Relaxed structures from a DFT study of one Mo atom on free-standing monolayer 1H-MoSe2 with a vacancy of one Mo and all its six Se neighbours

They can include metastable forms and reference structures, such as a clean host or a free molecule. Learned potentials proposed many of the starting structures, and made any amorphous part.

A slab (Mo27Se48, net moment 2 μB), relaxed in r2SCAN+rVV10:
75
Lattice="14.8664 8.5831 0 -14.8664 8.5831 0 0 0 17" pbc="T T F"
Se -1.595 4.556 6.717
Se 1.591 4.556 6.717
Se -8.345 4.817 6.729
Se -4.986 4.752 6.687
Se 4.982 4.751 6.688
Se 8.341 4.817 6.731
Se -0.002 7.533 6.73
Se -3.303 7.564 6.721
Se 3.299 7.563 6.722
Se -10.126 7.686 6.717
Se -6.668 7.661 6.722
Se 6.665 7.661 6.722
Se 10.122 7.685 6.718
Se -8.262 10.524 6.688
Se -4.901 10.527 6.722
Se -1.624 10.475 6.687
Se 1.621 10.475 6.687
Se 4.898 10.526 6.721
Se 8.258 10.524 6.687
Se -3.151 13.509 6.718
Se 3.147 13.509 6.717
Se -3.025 1.745 6.799
Se 3.021 1.745 6.8
Se -0.002 13.676 6.799
Mo -4.948 2.856 8.297
Mo 4.944 2.856 8.299
Mo -0.002 11.456 8.298
Mo -1.259 2.586 8.367
Mo 1.254 2.586 8.367
Mo -3.312 5.607 8.352
Mo -0.002 5.59 8.38
Mo 3.308 5.607 8.353
Mo -6.652 5.737 8.366
Mo 6.648 5.737 8.367
Mo -10.028 5.789 8.38
Mo 10.024 5.789 8.381
Mo -12.001 8.378 8.367
Mo 11.997 8.379 8.367
Mo -1.645 8.539 8.366
Mo 1.641 8.539 8.366
Mo -8.357 8.647 8.353
Mo -4.957 8.584 8.363
Mo 4.954 8.584 8.363
Mo 8.354 8.647 8.353
Mo -6.575 11.474 8.367
Mo -3.202 11.497 8.353
Mo 3.198 11.496 8.352
Mo 6.572 11.474 8.366
Mo -1.613 14.786 8.367
Mo 1.609 14.785 8.367
Mo -0.002 0 8.961
Se -1.634 4.493 9.979
Se 1.63 4.493 9.979
Se -4.973 4.714 9.987
Se 4.969 4.714 9.988
Se -8.344 4.817 10.014
Se 8.34 4.817 10.015
Se -0.002 7.534 10.014
Se -3.308 7.554 9.999
Se 3.305 7.555 9.999
Se -6.673 7.67 9.999
Se 6.669 7.671 10
Se -10.161 7.751 9.979
Se 10.158 7.751 9.98
Se -8.301 10.531 9.988
Se -4.89 10.526 10
Se -1.598 10.505 9.987
Se 1.594 10.505 9.987
Se 4.887 10.526 9.999
Se 8.297 10.532 9.987
Se -3.076 13.507 9.98
Se 3.073 13.507 9.979
Se -1.887 1.089 10.313
Se 1.884 1.089 10.312
Se -0.002 14.989 10.313

A slab (Mo27Se48, net moment 2 μB), relaxed in r2SCAN+rVV10:
75
Lattice="14.8664 8.5831 0 -14.8664 8.5831 0 0 0 17" pbc="T T F"
Se 3.001 1.772 6.651
Se -1.604 4.57 6.706
Se -4.963 4.738 6.653
Se 1.579 4.665 6.67
Se 4.9 4.736 6.692
Se 8.263 4.803 6.694
Se -3.314 7.593 6.699
Se -0.029 7.606 6.694
Se 3.267 7.635 6.686
Se -10.109 7.688 6.672
Se -6.671 7.653 6.674
Se 6.633 7.654 6.699
Se 10.106 7.685 6.706
Se -8.361 10.517 6.687
Se -4.98 10.517 6.686
Se 4.902 10.531 6.674
Se 8.281 10.51 6.653
Se -1.653 10.552 6.692
Se 1.577 10.562 6.688
Se 6.549 13.383 6.67
Se -3.252 13.463 6.671
Se 3.152 13.49 6.673
Se -0.035 13.678 6.651
Se -2.977 1.717 6.832
Mo 1.359 2.732 8.285
Mo -4.93 2.845 8.272
Mo 4.795 2.809 8.322
Mo -3.307 5.623 8.325
Mo -6.641 5.73 8.32
Mo -0.033 5.656 8.344
Mo 3.251 5.694 8.325
Mo 6.586 5.723 8.336
Mo 9.95 5.781 8.344
Mo -11.9 8.463 8.297
Mo -8.364 8.607 8.317
Mo -4.993 8.586 8.33
Mo -1.665 8.598 8.336
Mo 1.608 8.613 8.337
Mo 4.933 8.611 8.33
Mo 8.342 8.633 8.325
Mo -6.656 11.465 8.337
Mo -3.307 11.501 8.326
Mo 3.23 11.52 8.317
Mo 6.582 11.466 8.32
Mo -0.037 11.607 8.323
Mo 4.855 14.362 8.307
Mo -1.688 14.62 8.285
Mo 1.585 14.654 8.298
Mo -1.247 2.628 8.401
Mo 11.965 8.346 8.401
Mo 14.658 8.7 8.77
Se -10.127 7.69 9.934
Se 3.142 13.505 9.934
Se 2.92 1.729 9.973
Se -1.635 4.556 9.983
Se 1.585 4.624 9.954
Se -4.967 4.712 9.952
Se 4.892 4.729 9.968
Se 8.261 4.8 9.986
Se -6.681 7.648 9.969
Se -3.323 7.586 9.966
Se -0.028 7.609 9.986
Se 3.27 7.63 9.978
Se 6.634 7.666 9.965
Se 10.102 7.718 9.983
Se -8.372 10.502 9.969
Se -4.975 10.517 9.978
Se 4.902 10.542 9.969
Se 8.301 10.525 9.952
Se -1.651 10.563 9.969
Se 1.584 10.58 9.97
Se 6.534 13.392 9.957
Se -3.214 13.478 9.954
Se -0.039 13.77 9.974
Se -1.821 1.05 10.349

A slab (Mo27Se48), relaxed in r2SCAN+rVV10:
75
Lattice="14.8664 8.5831 0 -14.8664 8.5831 0 0 0 17" pbc="T T F"
Se -1.589 4.573 6.731
Se 1.587 4.573 6.732
Se -8.304 4.824 6.704
Se -4.944 4.756 6.677
Se 4.942 4.756 6.677
Se 8.302 4.823 6.704
Se -3.278 7.608 6.728
Se -0.001 7.577 6.744
Se 3.276 7.607 6.728
Se -10.119 7.707 6.708
Se -6.65 7.676 6.705
Se 6.647 7.676 6.705
Se 10.117 7.707 6.709
Se -8.284 10.536 6.667
Se -4.917 10.54 6.703
Se 4.915 10.54 6.704
Se 8.283 10.536 6.667
Se -1.6 10.568 6.734
Se 1.598 10.568 6.734
Se -3.196 13.51 6.685
Se 3.194 13.51 6.685
Se -0.001 13.726 6.668
Se -11.876 10.295 6.784
Se 11.875 10.295 6.784
Mo -4.92 2.854 8.288
Mo 4.919 2.854 8.288
Mo -6.62 5.747 8.346
Mo 6.618 5.747 8.346
Mo -9.982 5.81 8.349
Mo 9.98 5.81 8.349
Mo -8.349 8.661 8.334
Mo 8.347 8.66 8.334
Mo -6.6 11.485 8.347
Mo 6.598 11.485 8.347
Mo -1.648 14.709 8.307
Mo 1.646 14.709 8.308
Mo -1.286 2.586 8.374
Mo 1.283 2.586 8.373
Mo -3.284 5.635 8.352
Mo -0.001 5.61 8.393
Mo 3.283 5.635 8.352
Mo -11.989 8.377 8.389
Mo 11.986 8.377 8.39
Mo -4.956 8.608 8.353
Mo -1.632 8.599 8.377
Mo 1.63 8.599 8.377
Mo 4.954 8.609 8.354
Mo -3.256 11.529 8.35
Mo 3.253 11.529 8.35
Mo -0.001 11.631 8.372
Mo -0.001 0.142 8.893
Se -1.63 4.513 9.991
Se 1.628 4.512 9.991
Se -4.949 4.722 9.972
Se 4.948 4.722 9.973
Se -8.31 4.829 9.991
Se 8.308 4.829 9.991
Se -3.3 7.596 9.997
Se -0.001 7.579 10.025
Se 3.298 7.596 9.997
Se -6.663 7.681 9.982
Se 6.661 7.681 9.982
Se -10.128 7.757 9.97
Se 10.125 7.757 9.97
Se -8.318 10.542 9.973
Se -4.924 10.544 9.995
Se 4.923 10.545 9.995
Se 8.316 10.542 9.973
Se -1.615 10.579 10.003
Se 1.613 10.579 10.003
Se -3.166 13.526 9.952
Se 3.163 13.526 9.952
Se -0.001 13.879 10.011
Se -13.011 9.64 10.333
Se 13.008 9.641 10.333

A slab (Mo27Se48), relaxed in r2SCAN+rVV10:
75
Lattice="14.8664 8.5831 0 -14.8664 8.5831 0 0 0 17" pbc="T T F"
Se -4.931 4.785 6.736
Se 4.995 4.809 6.68
Se 8.337 4.814 6.743
Se 10.091 7.679 6.718
Se -8.209 10.506 6.683
Se -1.566 10.511 6.725
Se 1.677 10.505 6.737
Se 8.319 10.556 6.726
Se -3.171 13.483 6.718
Se -3.004 1.805 6.831
Se 1.674 4.478 6.779
Se -1.578 4.68 6.755
Se -8.292 4.842 6.772
Se -3.261 7.622 6.757
Se 0.048 7.566 6.771
Se 3.333 7.593 6.77
Se -6.625 7.675 6.769
Se 6.692 7.68 6.751
Se -10.149 7.791 6.78
Se -13.827 9.181 6.811
Se -4.872 10.541 6.751
Se 4.969 10.533 6.758
Se 3.263 13.46 6.756
Se 0.061 13.664 6.832
Mo -4.883 2.874 8.342
Mo 0.046 11.502 8.342
Mo 0.953 2.622 8.385
Mo 5.232 3.027 8.413
Mo 0.043 5.627 8.424
Mo 3.375 5.635 8.399
Mo -3.281 5.692 8.405
Mo -9.973 5.805 8.425
Mo -6.603 5.754 8.411
Mo 6.669 5.754 8.398
Mo 10.018 5.784 8.384
Mo -12.12 8.098 8.385
Mo 11.9 8.424 8.373
Mo -4.916 8.616 8.402
Mo -1.601 8.584 8.408
Mo 1.68 8.574 8.411
Mo 5.003 8.603 8.402
Mo -8.299 8.687 8.399
Mo 8.381 8.655 8.383
Mo -6.552 11.483 8.398
Mo -3.182 11.515 8.383
Mo 3.287 11.48 8.407
Mo 6.634 11.489 8.408
Mo -1.623 14.678 8.373
Mo -1.331 2.821 8.484
Mo 1.777 14.604 8.486
Mo 14.505 8.374 8.82
Se 1.682 4.487 10.012
Se -4.924 4.739 10.032
Se 8.352 4.823 10.044
Se 3.34 7.59 10.037
Se -6.623 7.682 10.037
Se 6.709 7.686 10.038
Se 10.13 7.721 10.01
Se -10.136 7.796 10.012
Se 1.641 10.534 10.033
Se 8.361 10.541 10.027
Se -4.858 10.552 10.037
Se -1.558 10.553 10.026
Se -3.116 13.496 10.01
Se -1.606 4.681 10.109
Se -8.284 4.836 10.057
Se 5.002 4.824 10.127
Se -3.272 7.625 10.052
Se 0.045 7.575 10.056
Se -8.193 10.504 10.125
Se 4.967 10.522 10.053
Se 3.251 13.435 10.111
Se 1.624 0.936 10.183
Se 12.916 9.704 10.318
Se -0.006 14.918 10.32

A slab (Mo27Se48), relaxed in r2SCAN+rVV10:
75
Lattice="14.8664 8.5831 0 -14.8664 8.5831 0 0 0 17" pbc="T T F"
Se 1.494 0.922 6.814
Se 1.783 4.586 6.847
Se -8.205 4.817 6.846
Se 4.959 4.811 6.801
Se 10.039 7.64 6.836
Se 3.329 7.676 6.848
Se 6.673 7.662 6.848
Se 11.75 10.29 6.776
Se 5.013 10.528 6.841
Se -6.57 13.368 6.845
Se 3.348 13.414 6.81
Se 0.026 13.84 6.85
Se -1.507 4.589 6.873
Se -4.848 4.749 6.857
Se -3.238 7.635 6.862
Se 0.059 7.595 6.863
Se -10.097 7.705 6.854
Se -6.621 7.68 6.874
Se -8.411 10.537 6.87
Se -4.925 10.55 6.858
Se 8.356 10.521 6.851
Se -1.583 10.592 6.854
Se 1.643 10.611 6.868
Se -3.17 13.52 6.87
Mo -0.331 0.552 8.501
Mo -1.586 2.53 8.5
Mo -4.822 2.815 8.5
Mo 2.363 2.772 8.5
Mo 4.726 3.029 8.5
Mo 0.1 5.624 8.5
Mo -6.542 5.735 8.5
Mo -3.2 5.682 8.5
Mo 3.35 5.744 8.5
Mo -9.895 5.771 8.5
Mo 6.661 5.753 8.5
Mo 9.965 5.761 8.5
Mo -12.019 8.036 8.5
Mo 11.762 8.42 8.5
Mo -8.357 8.633 8.5
Mo -4.918 8.624 8.5
Mo -1.578 8.623 8.5
Mo 1.676 8.639 8.5
Mo 5.002 8.619 8.5
Mo 8.34 8.619 8.5
Mo -6.626 11.478 8.5
Mo -3.234 11.533 8.5
Mo 3.364 11.484 8.5
Mo 6.672 11.484 8.5
Mo 0 11.66 8.5
Mo 1.873 14.508 8.5
Mo -1.69 14.76 8.5
Se -1.507 4.59 10.127
Se -4.848 4.749 10.143
Se -3.238 7.635 10.137
Se 0.059 7.595 10.137
Se -10.097 7.705 10.146
Se -6.621 7.68 10.126
Se -8.411 10.537 10.13
Se -4.924 10.55 10.142
Se 8.356 10.521 10.149
Se -1.583 10.592 10.145
Se 1.643 10.611 10.131
Se -3.169 13.52 10.129
Se 0.026 13.84 10.15
Se 1.495 0.921 10.186
Se 1.783 4.586 10.154
Se -8.205 4.817 10.154
Se 4.96 4.811 10.199
Se 10.039 7.639 10.164
Se 3.328 7.676 10.152
Se 6.673 7.662 10.152
Se 11.75 10.29 10.224
Se 5.013 10.529 10.159
Se -6.57 13.367 10.155
Se 3.348 13.414 10.19

A slab (Mo27Se48, net moment 2 μB), relaxed in r2SCAN+rVV10:
75
Lattice="14.8664 8.5831 0 -14.8664 8.5831 0 0 0 17" pbc="T T F"
Se 1.135 0.76 6.811
Se 1.691 4.555 6.848
Se 5.002 4.774 6.815
Se -1.525 4.862 6.752
Se 10.031 7.591 6.777
Se 0.089 7.682 6.849
Se -8.252 10.513 6.816
Se -4.889 10.54 6.848
Se -6.563 13.355 6.845
Se -3.203 13.457 6.837
Se 3.348 13.454 6.805
Se -2.638 1.575 6.888
Se -4.818 4.718 6.875
Se -8.226 4.835 6.868
Se 3.363 7.622 6.868
Se -6.631 7.668 6.871
Se -3.252 7.686 6.854
Se 6.708 7.665 6.855
Se -10.232 7.835 6.898
Se 5.056 10.534 6.853
Se 8.486 10.518 6.881
Se -1.554 10.591 6.852
Se 1.7 10.606 6.865
Se 0.013 13.728 6.863
Mo -0.736 0.475 8.5
Mo -4.637 2.788 8.5
Mo 0.982 2.775 8.5
Mo 5.081 2.943 8.5
Mo -1.321 3.157 8.5
Mo 3.38 5.648 8.5
Mo -6.536 5.734 8.5
Mo 0.1 5.745 8.5
Mo 6.657 5.735 8.5
Mo -9.943 5.844 8.5
Mo -3.209 5.759 8.5
Mo -12.274 8.066 8.5
Mo 11.681 8.242 8.5
Mo -4.93 8.635 8.5
Mo 5.04 8.607 8.5
Mo 8.408 8.589 8.5
Mo -8.347 8.678 8.5
Mo -1.576 8.653 8.5
Mo 1.717 8.65 8.5
Mo -6.578 11.455 8.5
Mo -3.223 11.511 8.5
Mo 3.383 11.512 8.5
Mo 6.733 11.477 8.5
Mo 0.048 11.625 8.5
Mo -4.902 14.309 8.5
Mo 1.818 14.475 8.5
Mo -1.759 14.611 8.5
Se -2.638 1.575 10.112
Se -4.818 4.718 10.125
Se -8.226 4.835 10.133
Se 3.363 7.622 10.132
Se -6.631 7.668 10.129
Se -3.252 7.686 10.146
Se 6.708 7.665 10.145
Se -10.232 7.835 10.103
Se 5.056 10.534 10.148
Se 8.487 10.518 10.119
Se -1.554 10.591 10.149
Se 1.7 10.606 10.135
Se 0.013 13.728 10.138
Se 1.135 0.76 10.189
Se 1.691 4.555 10.152
Se 5.002 4.774 10.185
Se -1.525 4.862 10.248
Se 10.03 7.591 10.223
Se 0.088 7.682 10.151
Se -8.252 10.514 10.184
Se -4.889 10.54 10.152
Se -6.563 13.356 10.155
Se -3.203 13.457 10.164
Se 3.348 13.454 10.196

A slab (Mo27Se48), relaxed in r2SCAN+rVV10:
75
Lattice="14.8664 8.5831 0 -14.8664 8.5831 0 0 0 17" pbc="T T F"
Se 1.565 4.789 6.772
Se -9.954 7.554 6.783
Se -0.02 7.696 6.849
Se 6.667 13.311 6.842
Se 3.3 13.421 6.832
Se -3.247 13.464 6.843
Se -2.944 1.742 6.873
Se 4.841 4.649 6.88
Se -4.883 4.71 6.857
Se -1.606 4.69 6.85
Se 8.236 4.769 6.857
Se -6.616 7.623 6.857
Se 3.287 7.644 6.858
Se 6.627 7.604 6.855
Se -3.29 7.655 6.852
Se 10.063 7.661 6.854
Se -12.256 10.078 6.868
Se -8.429 10.467 6.878
Se -4.983 10.528 6.857
Se 4.982 10.499 6.853
Se 8.379 10.466 6.86
Se -1.619 10.625 6.863
Se 1.622 10.599 6.859
Se 0.036 13.802 6.877
Mo 0.808 0.624 8.5
Mo 4.686 2.713 8.5
Mo -4.782 2.79 8.5
Mo -1.33 2.823 8.5
Mo 1.359 3.035 8.501
Mo -6.561 5.686 8.5
Mo -3.265 5.713 8.5
Mo 3.233 5.697 8.5
Mo 6.554 5.676 8.5
Mo -0.021 5.753 8.5
Mo 9.938 5.757 8.5
Mo -11.619 8.169 8.499
Mo 11.816 8.398 8.5
Mo -8.326 8.554 8.5
Mo -4.96 8.602 8.5
Mo 4.97 8.582 8.5
Mo 8.327 8.56 8.5
Mo -1.651 8.669 8.5
Mo 1.633 8.651 8.5
Mo -6.687 11.439 8.5
Mo 6.681 11.418 8.5
Mo -3.302 11.522 8.5
Mo 3.308 11.486 8.5
Mo 0.018 11.664 8.5
Mo 4.998 14.272 8.5
Mo -1.744 14.585 8.5
Mo 1.877 14.59 8.5
Se -2.944 1.742 10.127
Se 4.841 4.649 10.12
Se -4.883 4.71 10.143
Se -1.606 4.69 10.15
Se 8.236 4.769 10.143
Se -6.616 7.623 10.142
Se 3.287 7.644 10.141
Se 6.627 7.604 10.145
Se -3.29 7.655 10.148
Se 10.063 7.661 10.145
Se -12.255 10.078 10.131
Se -8.429 10.466 10.123
Se -4.983 10.528 10.143
Se 4.982 10.498 10.147
Se 8.379 10.466 10.139
Se -1.619 10.625 10.136
Se 1.622 10.599 10.14
Se 0.036 13.801 10.123
Se 1.565 4.79 10.228
Se -9.955 7.554 10.216
Se -0.021 7.696 10.151
Se 6.667 13.311 10.158
Se 3.3 13.421 10.168
Se -3.247 13.464 10.157

A slab (Mo27Se48, net moment 2 μB), relaxed in r2SCAN+rVV10:
75
Lattice="14.8664 8.5831 0 -14.8664 8.5831 0 0 0 17" pbc="T T F"
Se 2.982 1.721 6.846
Se 11.863 10.306 6.845
Se -0.01 13.706 6.845
Se -1.616 4.604 6.861
Se 1.592 4.602 6.862
Se -4.929 4.702 6.858
Se 4.905 4.701 6.859
Se 8.274 4.778 6.855
Se -6.645 7.623 6.855
Se -3.3 7.602 6.855
Se -0.011 7.594 6.855
Se 3.277 7.601 6.855
Se 6.623 7.622 6.854
Se -10.085 7.661 6.861
Se 10.064 7.663 6.861
Se -8.343 10.483 6.859
Se -4.954 10.509 6.855
Se -1.628 10.55 6.86
Se 1.606 10.549 6.859
Se 4.933 10.508 6.854
Se 8.321 10.483 6.859
Se 6.571 13.36 6.854
Se -3.2 13.468 6.861
Se 3.178 13.466 6.862
Mo -1.389 2.682 8.5
Mo 1.365 2.68 8.5
Mo 4.814 2.78 8.5
Mo -0.012 5.638 8.5
Mo -6.613 5.697 8.499
Mo -3.283 5.659 8.5
Mo 3.259 5.658 8.5
Mo 6.59 5.697 8.5
Mo 9.969 5.757 8.5
Mo -11.861 8.425 8.5
Mo 11.839 8.427 8.499
Mo -8.338 8.578 8.499
Mo -4.967 8.578 8.5
Mo -1.649 8.593 8.5
Mo 1.627 8.592 8.5
Mo 4.944 8.577 8.5
Mo 8.315 8.578 8.499
Mo -6.638 11.443 8.5
Mo 6.616 11.443 8.499
Mo 10.03 11.365 8.499
Mo -3.281 11.497 8.5
Mo 3.259 11.495 8.5
Mo -0.01 11.589 8.5
Mo 4.877 14.338 8.5
Mo -1.65 14.624 8.5
Mo 1.629 14.624 8.5
Mo -0.011 17.157 8.499
Se -1.616 4.603 10.138
Se 1.592 4.601 10.138
Se -4.929 4.702 10.14
Se 4.906 4.701 10.14
Se 8.274 4.778 10.144
Se -6.645 7.622 10.144
Se -3.3 7.602 10.145
Se -0.011 7.594 10.145
Se 3.278 7.601 10.145
Se 6.623 7.622 10.145
Se -10.085 7.661 10.138
Se 10.064 7.663 10.138
Se -8.343 10.483 10.14
Se -4.955 10.509 10.145
Se -1.628 10.549 10.141
Se 1.607 10.549 10.141
Se 4.933 10.508 10.145
Se 8.321 10.483 10.14
Se 6.571 13.36 10.144
Se -3.2 13.468 10.139
Se 3.179 13.466 10.138
Se 2.982 1.721 10.154
Se 11.862 10.306 10.154
Se -0.01 13.706 10.155

A slab (Mo27Se48), relaxed in r2SCAN+rVV10:
75
Lattice="14.8664 8.5831 0 -14.8664 8.5831 0 0 0 17" pbc="T T F"
Se -1.608 4.956 6.742
Se 9.946 7.592 6.747
Se -8.154 4.726 6.843
Se 1.521 4.729 6.778
Se 4.945 4.753 6.808
Se -9.926 7.546 6.761
Se 6.644 7.625 6.837
Se -3.276 7.729 6.842
Se 0.026 7.757 6.838
Se -8.262 10.489 6.816
Se 5.033 10.476 6.848
Se -4.884 10.583 6.844
Se 3.404 13.35 6.79
Se -2.849 1.723 6.864
Se -4.849 4.731 6.862
Se -6.576 7.649 6.857
Se 3.306 7.609 6.852
Se 8.426 10.473 6.862
Se -1.582 10.619 6.854
Se 1.693 10.575 6.851
Se -6.567 13.357 6.853
Se -3.144 13.542 6.857
Se 0.069 13.621 6.891
Se 2.959 1.744 7.5
Mo -9.901 11.445 8.415
Mo -1.147 0.69 8.54
Mo -4.745 2.808 8.497
Mo 0.961 3.056 8.461
Mo -1.456 3.252 8.486
Mo 3.274 5.644 8.471
Mo -9.816 5.666 8.51
Mo -6.529 5.705 8.498
Mo 6.614 5.718 8.489
Mo -3.27 5.814 8.499
Mo 9.977 5.763 8.5
Mo 0.007 5.865 8.508
Mo -11.548 8.041 8.478
Mo 11.459 8.394 8.51
Mo -8.299 8.581 8.476
Mo 4.99 8.562 8.493
Mo 8.328 8.556 8.497
Mo -4.917 8.667 8.496
Mo -1.619 8.696 8.507
Mo 1.68 8.652 8.502
Mo -6.586 11.449 8.492
Mo 6.722 11.41 8.501
Mo 3.382 11.466 8.502
Mo -3.222 11.582 8.501
Mo 0.068 11.576 8.504
Mo 1.968 14.373 8.497
Mo -1.655 14.67 8.503
Se 0.87 16.639 8.458
Se -2.872 1.744 10.149
Se -4.851 4.732 10.136
Se 4.924 4.701 10.113
Se 3.313 7.583 10.125
Se 6.638 7.616 10.148
Se -6.591 7.662 10.121
Se -8.313 10.495 10.111
Se 8.428 10.472 10.135
Se -4.896 10.582 10.149
Se -6.579 13.353 10.133
Se 0.065 13.622 10.111
Se -8.148 4.725 10.163
Se 1.571 4.665 10.183
Se -9.937 7.591 10.22
Se -3.283 7.726 10.161
Se 0.032 7.756 10.174
Se 5.034 10.468 10.15
Se -1.585 10.623 10.155
Se 1.697 10.572 10.155
Se 3.4 13.356 10.215
Se -3.149 13.546 10.151
Se -1.602 4.941 10.252
Se 9.935 7.59 10.258

A slab (Mo27Se48, net moment 2 μB), relaxed in r2SCAN+rVV10:
75
Lattice="14.8664 8.5831 0 -14.8664 8.5831 0 0 0 17" pbc="T T F"
Se -1.149 0.758 6.811
Se -1.705 4.554 6.848
Se -5.017 4.767 6.817
Se 1.511 4.859 6.753
Se -10.045 7.588 6.777
Se -0.104 7.679 6.849
Se 4.872 10.538 6.848
Se 8.232 10.51 6.815
Se 6.547 13.353 6.844
Se -3.364 13.452 6.805
Se 3.186 13.456 6.837
Se 2.621 1.571 6.888
Se 4.803 4.715 6.875
Se 8.211 4.833 6.868
Se -3.379 7.618 6.868
Se -6.723 7.661 6.855
Se 3.236 7.684 6.854
Se 6.615 7.666 6.871
Se 10.217 7.835 6.898
Se -8.501 10.515 6.88
Se -5.071 10.531 6.853
Se -1.715 10.603 6.865
Se 1.538 10.589 6.852
Se -0.03 13.727 6.863
Mo 0.721 0.47 8.501
Mo -0.996 2.772 8.5
Mo 4.623 2.785 8.5
Mo 1.307 3.154 8.5
Mo -3.394 5.644 8.5
Mo -6.672 5.731 8.5
Mo -0.114 5.742 8.5
Mo 6.521 5.731 8.5
Mo 3.195 5.756 8.5
Mo 9.927 5.843 8.5
Mo 12.259 8.066 8.501
Mo -11.695 8.24 8.5
Mo -8.422 8.586 8.5
Mo -5.055 8.603 8.5
Mo -1.733 8.647 8.5
Mo 4.914 8.632 8.5
Mo 1.56 8.65 8.5
Mo 8.33 8.676 8.5
Mo -6.749 11.474 8.5
Mo -3.399 11.51 8.5
Mo 3.207 11.509 8.5
Mo 6.56 11.453 8.5
Mo 9.767 11.516 8.5
Mo -0.064 11.623 8.5
Mo 4.887 14.306 8.5
Mo -1.835 14.474 8.5
Mo 1.742 14.611 8.5
Se 2.622 1.572 10.112
Se 4.803 4.716 10.125
Se 8.211 4.833 10.132
Se -3.378 7.618 10.132
Se -6.723 7.661 10.145
Se 3.236 7.684 10.146
Se 6.615 7.666 10.129
Se 10.217 7.834 10.102
Se -8.501 10.515 10.12
Se -5.071 10.531 10.148
Se -1.715 10.603 10.135
Se 1.538 10.589 10.148
Se -0.03 13.727 10.137
Se -1.149 0.759 10.19
Se -1.705 4.554 10.152
Se -5.017 4.767 10.183
Se 1.511 4.859 10.247
Se -10.045 7.588 10.224
Se -0.103 7.68 10.151
Se 4.872 10.538 10.152
Se 8.232 10.51 10.185
Se 6.547 13.353 10.156
Se -3.364 13.452 10.195
Se 3.186 13.456 10.163

A slab (Mo27Se48), relaxed in r2SCAN+rVV10:
75
Lattice="14.8664 8.5831 0 -14.8664 8.5831 0 0 0 17" pbc="T T F"
Se 1.601 4.955 6.743
Se -9.952 7.589 6.747
Se -1.528 4.726 6.779
Se 8.148 4.724 6.844
Se -4.951 4.751 6.808
Se 9.92 7.543 6.762
Se -6.65 7.622 6.837
Se 3.27 7.726 6.843
Se -0.032 7.755 6.839
Se -5.04 10.473 6.849
Se 8.256 10.486 6.817
Se 4.878 10.579 6.845
Se -3.411 13.347 6.791
Se 2.842 1.721 6.863
Se 4.843 4.728 6.862
Se -3.312 7.606 6.852
Se 6.57 7.646 6.858
Se -8.433 10.471 6.862
Se -1.699 10.572 6.852
Se 1.576 10.616 6.855
Se 6.561 13.354 6.853
Se 3.137 13.538 6.858
Se -0.075 13.617 6.892
Se -2.964 1.742 7.502
Mo 9.896 11.443 8.416
Mo 1.14 0.687 8.536
Mo 4.738 2.805 8.497
Mo -0.969 3.055 8.465
Mo 1.448 3.249 8.486
Mo -3.28 5.642 8.472
Mo -6.62 5.715 8.489
Mo 6.523 5.702 8.499
Mo 9.81 5.663 8.511
Mo 3.263 5.812 8.5
Mo -0.014 5.863 8.509
Mo 11.544 8.036 8.478
Mo -11.466 8.391 8.509
Mo -8.335 8.554 8.497
Mo -4.996 8.559 8.493
Mo -1.687 8.65 8.502
Mo 8.293 8.578 8.477
Mo 1.613 8.693 8.508
Mo 4.911 8.664 8.497
Mo -6.728 11.407 8.501
Mo 6.58 11.446 8.493
Mo -3.388 11.463 8.502
Mo -0.074 11.572 8.505
Mo 3.216 11.579 8.502
Mo 4.883 14.343 8.501
Mo -1.974 14.369 8.498
Mo 1.648 14.667 8.504
Se -0.875 16.634 8.46
Se 2.863 1.74 10.147
Se -4.931 4.698 10.113
Se 4.844 4.728 10.137
Se -6.645 7.613 10.148
Se -3.32 7.581 10.125
Se 6.585 7.659 10.122
Se -8.436 10.469 10.135
Se 8.307 10.492 10.112
Se 6.573 13.351 10.134
Se -0.071 13.619 10.113
Se -1.578 4.665 10.185
Se 8.141 4.722 10.164
Se 9.933 7.589 10.22
Se 3.277 7.723 10.162
Se -0.038 7.753 10.176
Se -5.041 10.465 10.151
Se -1.703 10.57 10.156
Se 1.579 10.62 10.156
Se 4.891 10.579 10.15
Se -3.407 13.352 10.216
Se 3.143 13.543 10.151
Se 1.595 4.938 10.252
Se -9.942 7.588 10.257
